Relaxed structures from a DFT study of SiCl adsorbed on Si-terminated tetragonal MoSi2(112) precovered with 7.3 Si per nm²

They can include metastable forms and reference structures, such as a clean host or a free molecule. Learned potentials proposed many of the starting structures, and made any amorphous part.

A slab (ClMo24Si70), relaxed in rev-vdW-DF2 with the first 48 atoms held:
95
Lattice="12.8556 0 0 -3.222 9.6417 0 0 0 25" pbc="T T F"
Si 3.178 3.18 6
Si 9.606 3.18 6
Si -0.039 6.394 6
Si 6.389 6.394 6
Si 3.172 9.608 6
Si 9.6 9.608 6
Si 5.609 2.397 6.673
Si 12.036 2.397 6.673
Si 2.392 5.611 6.673
Si 8.82 5.611 6.673
Si -0.825 8.825 6.673
Si 5.603 8.825 6.673
Mo 1.581 1.583 7.321
Mo 8.009 1.583 7.321
Mo 4.793 4.797 7.321
Mo 11.22 4.797 7.321
Mo 1.576 8.011 7.321
Mo 8.004 8.011 7.321
Si 3.982 0.769 7.968
Si 10.41 0.769 7.968
Si 0.765 3.983 7.968
Si 7.193 3.983 7.968
Si 3.977 7.197 7.968
Si 10.404 7.197 7.968
Si 3.196 3.199 8.641
Si 9.624 3.199 8.641
Si -0.02 6.413 8.641
Si 6.407 6.413 8.641
Si 3.191 9.627 8.641
Si 9.619 9.627 8.641
Mo 5.597 2.385 9.289
Mo 12.024 2.385 9.289
Mo 2.38 5.599 9.289
Mo 8.808 5.599 9.289
Mo -0.836 8.813 9.289
Mo 5.591 8.813 9.289
Si 1.57 1.571 9.937
Si 7.997 1.571 9.937
Si 4.781 4.785 9.937
Si 11.209 4.785 9.937
Si 1.564 7.999 9.937
Si 7.992 7.999 9.937
Si 4 0.787 10.609
Si 10.428 0.787 10.609
Si 0.784 4.001 10.609
Si 7.212 4.001 10.609
Si 3.995 7.215 10.609
Si 10.423 7.215 10.609
Mo 3.2 3.175 11.255
Mo 9.597 3.185 11.285
Mo -0.054 6.411 11.319
Mo 6.403 6.402 11.323
Mo 3.176 9.623 11.28
Mo 9.61 9.615 11.269
Si 2.365 5.564 11.89
Si -0.842 8.824 11.88
Si 5.625 2.381 11.962
Si 12.017 2.384 11.97
Si 8.805 5.586 11.991
Si 5.571 8.827 12.001
Si 1.611 1.577 12.498
Si 4.787 4.812 12.541
Si 11.224 4.794 12.52
Si 8.007 8.053 12.473
Si 8.028 1.539 12.613
Si 1.557 8.015 12.613
Mo 4.011 0.788 13.177
Mo 10.493 0.803 13.232
Mo 0.834 4.006 13.213
Mo 3.915 7.195 13.161
Mo 10.396 7.268 13.271
Mo 7.27 4.047 13.358
Si 0.078 0.039 13.793
Si 3.235 3.229 13.759
Si 9.673 3.162 13.809
Si 3.145 9.587 13.828
Si 6.406 6.448 13.873
Si -0.143 6.319 13.972
Si 2.162 5.849 14.416
Si -0.531 8.645 14.438
Si 8.931 5.638 14.779
Si 1.333 1.893 14.911
Si 8.224 7.946 14.922
Si 7.396 1.927 15.046
Si -1.244 4.126 14.983
Si 5.111 4.269 14.977
Si 5.045 7.989 15.172
Si 5.031 1.887 15.283
Si 11.906 1.785 15.376
Si 9.202 0.444 15.463
Si 3.08 0.674 16.03
Si 3.879 6.102 15.966
Si -1.957 6.26 15.954
Si 7.919 9.619 16.654
Cl 8.213 9.137 18.66

A slab (ClMo24Si70), relaxed in rev-vdW-DF2 with the first 48 atoms held:
95
Lattice="12.8556 0 0 -3.222 9.6417 0 0 0 25" pbc="T T F"
Si 3.178 3.18 6
Si 9.606 3.18 6
Si -0.039 6.394 6
Si 6.389 6.394 6
Si 3.172 9.608 6
Si 9.6 9.608 6
Si 5.609 2.397 6.673
Si 12.036 2.397 6.673
Si 2.392 5.611 6.673
Si 8.82 5.611 6.673
Si -0.825 8.825 6.673
Si 5.603 8.825 6.673
Mo 1.581 1.583 7.321
Mo 8.009 1.583 7.321
Mo 4.793 4.797 7.321
Mo 11.22 4.797 7.321
Mo 1.576 8.011 7.321
Mo 8.004 8.011 7.321
Si 3.982 0.769 7.968
Si 10.41 0.769 7.968
Si 0.765 3.983 7.968
Si 7.193 3.983 7.968
Si 3.977 7.197 7.968
Si 10.404 7.197 7.968
Si 3.196 3.199 8.641
Si 9.624 3.199 8.641
Si -0.02 6.413 8.641
Si 6.407 6.413 8.641
Si 3.191 9.627 8.641
Si 9.619 9.627 8.641
Mo 5.597 2.385 9.289
Mo 12.024 2.385 9.289
Mo 2.38 5.599 9.289
Mo 8.808 5.599 9.289
Mo -0.836 8.813 9.289
Mo 5.591 8.813 9.289
Si 1.57 1.571 9.937
Si 7.997 1.571 9.937
Si 4.781 4.785 9.937
Si 11.209 4.785 9.937
Si 1.564 7.999 9.937
Si 7.992 7.999 9.937
Si 4 0.787 10.609
Si 10.428 0.787 10.609
Si 0.784 4.001 10.609
Si 7.212 4.001 10.609
Si 3.995 7.215 10.609
Si 10.423 7.215 10.609
Mo 3.185 3.188 11.262
Mo -0.026 6.397 11.333
Mo 6.396 6.388 11.261
Mo 3.169 9.618 11.28
Mo 9.617 9.619 11.275
Mo 9.601 3.191 11.356
Si 5.622 2.377 11.943
Si 2.388 5.589 11.9
Si 8.827 5.6 11.93
Si -0.852 8.848 11.882
Si 5.583 8.822 11.954
Si 11.993 2.354 12.052
Si 1.582 1.609 12.464
Si 4.775 4.816 12.533
Si 8.029 8 12.489
Si 8.029 1.527 12.606
Si -1.592 4.778 12.555
Si 1.582 8.036 12.626
Mo 10.475 0.684 13.233
Mo 3.977 0.823 13.194
Mo 3.974 7.231 13.199
Mo -2.397 7.268 13.195
Mo 0.862 3.99 13.264
Mo 7.223 4.064 13.296
Si 6.366 6.44 13.749
Si 3.266 3.251 13.774
Si 3.133 9.607 13.841
Si -0.023 6.391 13.925
Si 9.629 9.63 13.851
Si 9.61 3.275 13.963
Si -0.487 8.638 14.404
Si 2.248 5.818 14.465
Si 8.704 5.754 14.575
Si 1.409 1.674 14.889
Si 7.261 2.053 14.936
Si 7.615 8.204 14.939
Si 5.115 4.313 14.98
Si 11.096 5.119 15.093
Si 4.965 1.931 15.333
Si 5.188 8.103 15.266
Si 10.89 1.992 15.466
Si 9.021 0.702 15.569
Si -0.067 3.373 15.641
Si 9.68 7.371 15.949
Si 3.961 6.181 16.004
Si 3.143 0.577 16.103
Cl 0.72 3.96 17.493
